Relaxed structures from a DFT study of the bcc Mo(110) / 11 atomic planes of Ta-terminated rock-salt TaN(111) / bcc Mo(110) junction

They can include metastable forms and reference structures, such as a clean host or a free molecule. Learned potentials proposed many of the starting structures, and made any amorphous part.

The stack (Mo60N25Ta30), relaxed in r2SCAN under constraints:
115
Lattice="5.4331 0 0 -2.7166 7.7359 0 0 0 49" pbc="T T F"
Mo 0.918 1.33 6.5
Mo 3.635 1.33 6.5
Mo 0.013 3.909 6.5
Mo 2.729 3.909 6.5
Mo -0.893 6.488 6.5
Mo 1.824 6.488 6.5
Mo 0.013 0.041 8.73
Mo 2.729 0.041 8.73
Mo -0.893 2.62 8.73
Mo 1.824 2.62 8.73
Mo -1.798 5.198 8.73
Mo 0.918 5.198 8.73
Mo 0.919 1.33 10.969
Mo 3.633 1.331 10.964
Mo 0.014 3.91 10.963
Mo 2.73 3.909 10.961
Mo -0.89 6.49 10.962
Mo 1.828 6.486 10.972
Mo 0.017 0.041 13.185
Mo 2.731 0.036 13.206
Mo -0.905 2.63 13.179
Mo 1.819 2.621 13.19
Mo -1.783 5.189 13.188
Mo 0.922 5.198 13.18
Mo 3.562 1.255 15.434
Mo 0.865 1.413 15.414
Mo -0.028 3.901 15.443
Mo 2.754 3.91 15.413
Mo 1.9 6.434 15.425
Mo -0.825 6.528 15.442
Ta -1.575 5.379 17.726
Ta 4.046 2.403 17.756
Ta 1.25 3.832 17.847
Ta 1.361 0.689 17.891
Ta 1.126 6.983 17.873
N 2.938 6.902 19.003
N 0.309 2.275 19.072
N 0.331 5.389 19.056
N 3.225 0.871 19.17
N 3.261 3.883 19.209
Ta 2.16 2.367 20.231
Ta -0.638 7.012 20.228
Ta 5.077 0.723 20.418
Ta 2.156 5.394 20.416
Ta -0.31 3.873 20.465
N 4.014 2.284 21.529
N 1.16 7.018 21.456
N -1.354 5.417 21.614
N 1.514 0.826 21.701
N 1.655 3.779 21.771
Ta 0.437 2.391 22.84
Ta 0.591 5.387 22.792
Ta -2.351 6.994 22.772
Ta 3.366 0.722 22.961
Ta 3.453 3.781 23.022
N -0.498 6.897 23.985
N 2.298 2.274 24.068
N -0.138 0.83 24.241
N 2.439 5.42 24.156
N -0.059 3.944 24.324
Ta 4.228 2.382 25.349
Ta 1.424 7.059 25.288
Ta 1.723 0.713 25.47
Ta 1.794 3.846 25.538
Ta -1.146 5.455 25.519
N -2.212 7.062 26.539
N 0.646 2.278 26.608
N 0.799 5.422 26.696
N 3.579 0.82 26.781
N 3.716 3.823 26.853
Ta -0.246 6.966 27.845
Ta 2.516 2.382 27.892
Ta 2.722 5.447 27.895
Ta 0 0.737 28.08
Ta 0.081 3.828 28.081
N 4.368 2.233 29.141
N 1.615 6.956 29.101
N 1.851 0.829 29.237
N 1.938 3.939 29.307
N -0.888 5.451 29.254
Ta 0.8 2.415 30.419
Ta 3.751 3.857 30.436
Ta -1.807 7.009 30.463
Ta 3.547 0.7 30.554
Ta 1.017 5.461 30.584
Mo 1.291 1.688 32.897
Mo 4.028 1.847 32.876
Mo 0.265 4.31 32.867
Mo 2.973 4.402 32.884
Mo -0.532 6.937 32.867
Mo 2.119 6.927 32.897
Mo 0.336 0.48 35.12
Mo 3.061 0.472 35.13
Mo -0.576 3.065 35.103
Mo 2.138 3.061 35.125
Mo -1.483 5.639 35.129
Mo 1.222 5.649 35.121
Mo 1.236 1.772 37.34
Mo 3.955 1.771 37.346
Mo 0.328 4.348 37.348
Mo 3.043 4.352 37.338
Mo -0.576 6.928 37.347
Mo 2.142 6.929 37.349
Mo 0.331 0.482 39.58
Mo 3.048 0.482 39.58
Mo -0.574 3.06 39.58
Mo 2.142 3.06 39.58
Mo -1.48 5.639 39.58
Mo 1.237 5.639 39.58
Mo 1.237 1.771 41.81
Mo 3.953 1.771 41.81
Mo 0.331 4.35 41.81
Mo 3.048 4.35 41.81
Mo -0.574 6.928 41.81
Mo 2.142 6.928 41.81

The stack (Mo60N25Ta30), relaxed in r2SCAN under constraints:
115
Lattice="5.4331 0 0 -2.7166 7.7359 0 0 0 49" pbc="T T F"
Mo 0.906 1.289 6.5
Mo 3.622 1.289 6.5
Mo 0 3.868 6.5
Mo 2.717 3.868 6.5
Mo -0.906 6.447 6.5
Mo 1.811 6.447 6.5
Mo 0 0 8.73
Mo 2.717 0 8.73
Mo -0.906 2.579 8.73
Mo 1.811 2.579 8.73
Mo -1.811 5.157 8.73
Mo 0.906 5.157 8.73
Mo 0.906 1.288 10.96
Mo 3.622 1.291 10.964
Mo 0.004 3.865 10.97
Mo 2.718 3.87 10.962
Mo -0.907 6.447 10.962
Mo 1.81 6.449 10.97
Mo -0.001 0.003 13.194
Mo 2.701 0.013 13.184
Mo -0.901 2.576 13.178
Mo 1.825 2.573 13.188
Mo 0.91 5.156 13.183
Mo 3.622 5.154 13.201
Mo 0.92 1.292 15.432
Mo 3.579 1.287 15.444
Mo 0.08 3.835 15.415
Mo 2.776 3.897 15.436
Mo -0.973 6.363 15.434
Mo 1.772 6.533 15.403
Ta 1.994 2.714 17.73
Ta -0.55 7.492 17.768
Ta 4.817 1.134 17.875
Ta -0.756 4.283 17.856
Ta 2.205 5.743 17.879
N 1.067 4.285 19.025
N 1.141 7.234 19.03
N 3.968 2.719 19.108
N 1.263 1.249 19.165
N -1.375 5.89 19.151
Ta -2.446 7.383 20.185
Ta 3.146 1.124 20.267
Ta 2.916 4.279 20.256
Ta 0.41 2.828 20.485
Ta 0.406 5.807 20.494
N -0.684 7.457 21.52
N 4.873 1.153 21.572
N 2.354 2.666 21.634
N -0.752 4.307 21.558
N 2.378 5.849 21.652
Ta 1.258 4.279 22.73
Ta 1.181 7.3 22.782
Ta 1.198 1.237 22.899
Ta 4.162 2.717 22.974
Ta -1.286 5.895 22.959
N 3.072 1.173 24.079
N 3.076 4.301 24.05
N -2.445 7.375 24.065
N 0.652 5.767 24.237
N 0.675 2.835 24.253
Ta 4.965 1.291 25.287
Ta -0.484 4.279 25.316
Ta -0.518 7.299 25.27
Ta 2.476 2.75 25.521
Ta 2.454 5.843 25.522
N 1.365 1.163 26.582
N 1.351 4.292 26.616
N 1.333 7.438 26.573
N 4.409 2.769 26.783
N -1.012 5.793 26.764
Ta 3.28 4.287 27.828
Ta -2.2 7.263 27.823
Ta 3.235 1.297 27.869
Ta 0.762 2.725 28.046
Ta 0.768 5.867 28.04
N -0.35 1.109 29.045
N -0.331 7.419 29.094
N -0.283 4.293 29.178
N 2.616 2.835 29.291
N 2.617 5.797 29.255
Ta 1.497 1.279 30.34
Ta 4.412 2.656 30.45
Ta 1.678 4.343 30.526
Ta -1.054 5.871 30.474
Ta 1.541 7.338 30.465
Mo 2.246 0.674 32.799
Mo 4.959 0.752 32.799
Mo 1.168 3.223 32.84
Mo 3.908 3.388 32.891
Mo 0.368 5.895 32.853
Mo 3.014 5.878 32.866
Mo 0.347 2.013 35.067
Mo 3.065 2.004 35.079
Mo -0.568 4.593 35.089
Mo 2.131 4.605 35.101
Mo -1.465 7.173 35.088
Mo 1.252 7.17 35.084
Mo 2.153 0.723 37.302
Mo 4.871 0.726 37.311
Mo 1.245 3.299 37.309
Mo 3.961 3.302 37.304
Mo 0.339 5.882 37.315
Mo 3.057 5.884 37.308
Mo 0.341 2.013 39.543
Mo 3.058 2.013 39.543
Mo -0.564 4.592 39.543
Mo 2.152 4.592 39.543
Mo -1.47 7.17 39.543
Mo 1.247 7.17 39.543
Mo 2.152 0.724 41.773
Mo 4.869 0.724 41.773
Mo 1.247 3.302 41.773
Mo 3.963 3.302 41.773
Mo 0.341 5.881 41.773
Mo 3.058 5.881 41.773

The stack (Mo60N25Ta30), relaxed in r2SCAN under constraints:
115
Lattice="5.4331 0 0 -2.7166 7.7359 0 0 0 49" pbc="T T F"
Mo 0.906 1.289 6.5
Mo 3.622 1.289 6.5
Mo 0 3.868 6.5
Mo 2.717 3.868 6.5
Mo -0.906 6.447 6.5
Mo 1.811 6.447 6.5
Mo 0 0 8.73
Mo 2.717 0 8.73
Mo -0.906 2.579 8.73
Mo 1.811 2.579 8.73
Mo -1.811 5.157 8.73
Mo 0.906 5.157 8.73
Mo 0.908 1.293 10.962
Mo 3.626 1.287 10.972
Mo -0.001 3.868 10.968
Mo 2.715 3.866 10.962
Mo -0.906 6.449 10.962
Mo 1.811 6.446 10.96
Mo 2.725 0.001 13.177
Mo -0.901 2.579 13.193
Mo 1.813 2.574 13.21
Mo 0.904 5.154 13.187
Mo 3.606 5.165 13.177
Mo -2.71 7.733 13.184
Mo 0.979 1.331 15.445
Mo -0.052 3.954 15.403
Mo -0.94 6.437 15.403
Mo 1.845 6.453 15.409
Mo 3.701 1.244 15.456
Mo 2.649 3.798 15.461
Ta 0.249 0.153 17.723
Ta 3.167 4.903 17.803
Ta 0.313 6.367 17.784
Ta 2.946 1.788 17.91
Ta 0.388 3.153 17.879
N 2.188 0.107 19.099
N 4.768 1.627 19.078
N 2.117 3.446 19.121
N -0.38 4.826 19.122
N 2.07 6.433 19.053
Ta 1.236 1.721 20.188
Ta 3.965 3.314 20.198
Ta -1.562 6.267 20.257
Ta 4.012 0.178 20.512
Ta 1.398 4.962 20.467
N 2.949 1.844 21.481
N 0.545 0.159 21.587
N 0.367 3.235 21.55
N 0.194 6.353 21.586
N 3.283 4.711 21.723
Ta 2.191 6.335 22.725
Ta 4.782 1.6 22.763
Ta 2.354 0.229 22.898
Ta 2.149 3.232 22.97
Ta -0.336 4.771 23.009
N 1.144 1.585 24.015
N -1.425 6.41 24.033
N 4.087 3.24 24.129
N 4.169 0.069 24.224
N 1.6 4.896 24.241
Ta 3.08 1.707 25.248
Ta 0.593 3.249 25.286
Ta 0.39 6.251 25.36
Ta 0.554 0.146 25.532
Ta 3.394 4.879 25.496
N -0.538 1.768 26.534
N 2.549 0.126 26.674
N 2.377 3.244 26.706
N 2.2 6.324 26.668
N -0.201 4.637 26.776
Ta -1.267 6.3 27.746
Ta 1.346 1.519 27.791
Ta 4.307 0.212 28.001
Ta 4.214 3.168 28.058
Ta 1.514 4.761 28.068
N 3.126 1.655 29.133
N 0.629 3.037 29.136
N 0.677 0.046 29.205
N 3.414 4.854 29.182
N 0.557 6.372 29.158
Ta -0.199 4.692 30.349
Ta 2.36 3.327 30.378
Ta 2.433 0.115 30.472
Ta -0.421 1.577 30.454
Ta 2.497 6.326 30.534
Mo 0.9 0.025 32.848
Mo 0.095 2.68 32.797
Mo 1.766 5.146 32.813
Mo -0.957 5.233 32.804
Mo 3.684 0.04 32.855
Mo 2.797 2.523 32.855
Mo 0.93 3.904 35.048
Mo 1.839 1.323 35.071
Mo 4.57 1.312 35.082
Mo 3.644 3.898 35.066
Mo 0.018 6.477 35.081
Mo 2.736 6.48 35.074
Mo 0.933 0.031 37.298
Mo 3.65 0.027 37.296
Mo 0.028 2.611 37.296
Mo 2.744 2.608 37.29
Mo -0.883 5.189 37.286
Mo 1.836 5.183 37.296
Mo 1.836 1.321 39.527
Mo 4.552 1.321 39.527
Mo 0.93 3.9 39.527
Mo 3.647 3.9 39.527
Mo 0.025 6.478 39.527
Mo 2.741 6.478 39.527
Mo 0.93 0.032 41.758
Mo 3.647 0.032 41.758
Mo 0.025 2.61 41.758
Mo 2.741 2.61 41.758
Mo -0.881 5.189 41.758
Mo 1.836 5.189 41.758

One of the parted halves (Mo30N25Ta30), relaxed in r2SCAN with the first 12 atoms held:
85
Lattice="5.4331 0 0 -2.7166 7.7359 0 0 0 49" pbc="T T F"
Mo 0.918 1.33 6.5
Mo 3.635 1.33 6.5
Mo 0.013 3.909 6.5
Mo 2.729 3.909 6.5
Mo -0.893 6.488 6.5
Mo 1.824 6.488 6.5
Mo 0.013 0.041 8.73
Mo 2.729 0.041 8.73
Mo -0.893 2.62 8.73
Mo 1.824 2.62 8.73
Mo -1.798 5.198 8.73
Mo 0.918 5.198 8.73
Mo 0.919 1.331 10.969
Mo 3.634 1.331 10.964
Mo 0.015 3.91 10.963
Mo 2.73 3.91 10.961
Mo -0.89 6.49 10.962
Mo 1.828 6.487 10.971
Mo 0.019 0.041 13.185
Mo 2.731 0.038 13.205
Mo -0.904 2.631 13.18
Mo 1.821 2.622 13.191
Mo -1.782 5.191 13.188
Mo 0.923 5.2 13.179
Mo 3.564 1.253 15.432
Mo 0.868 1.418 15.415
Mo -0.027 3.904 15.44
Mo 2.752 3.911 15.414
Mo 1.904 6.438 15.424
Mo -0.825 6.525 15.443
Ta -1.583 5.363 17.724
Ta 4.04 2.39 17.757
Ta 1.343 0.669 17.891
Ta 1.244 3.807 17.85
Ta 1.108 6.966 17.872
N 0.318 5.367 19.048
N 2.919 6.88 19.006
N 0.294 2.249 19.092
N 3.217 0.851 19.16
N 3.24 3.874 19.202
Ta 2.153 2.344 20.205
Ta -0.648 6.993 20.219
Ta 5.048 0.685 20.433
Ta 2.136 5.381 20.421
Ta -0.328 3.865 20.463
N 4.004 2.269 21.519
N 1.126 6.987 21.475
N -1.389 5.409 21.604
N 1.493 0.816 21.69
N 1.621 3.741 21.751
Ta 0.405 2.367 22.846
Ta 0.553 5.35 22.778
Ta -2.376 6.989 22.77
Ta 3.344 0.721 22.957
Ta 3.415 3.762 23.001
N -0.522 6.876 23.978
N 2.284 2.247 24.072
N 2.392 5.426 24.098
N -0.177 0.805 24.25
N -0.11 3.916 24.316
Ta 1.378 7.013 25.321
Ta 4.19 2.357 25.357
Ta 1.7 0.682 25.457
Ta 1.803 3.871 25.462
Ta -1.206 5.402 25.506
N -2.243 7.08 26.534
N 0.691 2.312 26.657
N 0.763 5.324 26.726
N 3.514 0.816 26.806
N 3.552 3.727 26.887
Ta -0.283 6.911 27.825
Ta 2.709 5.462 27.877
Ta -0.075 0.733 28.094
Ta 2.416 2.239 28.085
Ta -0.099 3.755 28.159
N 1.522 6.892 29.109
N 4.245 2.224 29.212
N 1.808 3.985 29.2
N -0.994 5.356 29.244
N 1.822 0.615 29.326
Ta 0.808 2.261 30.367
Ta -1.94 6.914 30.375
Ta 3.605 0.692 30.524
Ta 3.501 3.777 30.455
Ta 0.787 5.355 30.451

One of the parted halves (Mo30), relaxed in r2SCAN with the first 12 atoms held:
30
Lattice="5.4331 0 0 -2.7166 7.7359 0 0 0 49" pbc="T T F"
Mo 0.331 0.482 39.58
Mo 3.048 0.482 39.58
Mo -0.574 3.06 39.58
Mo 2.142 3.06 39.58
Mo -1.48 5.639 39.58
Mo 1.237 5.639 39.58
Mo 1.237 1.771 41.81
Mo 3.953 1.771 41.81
Mo 0.331 4.35 41.81
Mo 3.048 4.35 41.81
Mo -0.574 6.928 41.81
Mo 2.142 6.928 41.81
Mo 1.236 1.771 32.983
Mo 3.953 1.77 32.983
Mo 0.331 4.35 32.982
Mo 3.048 4.349 32.984
Mo -0.575 6.928 32.984
Mo 2.142 6.928 32.983
Mo 0.331 0.482 35.106
Mo 3.048 0.482 35.106
Mo -0.574 3.06 35.106
Mo 2.142 3.06 35.106
Mo -1.48 5.639 35.106
Mo 1.237 5.639 35.106
Mo 1.237 1.771 37.349
Mo 3.953 1.771 37.349
Mo 0.331 4.349 37.349
Mo 3.048 4.35 37.349
Mo -0.574 6.928 37.349
Mo 2.142 6.928 37.349
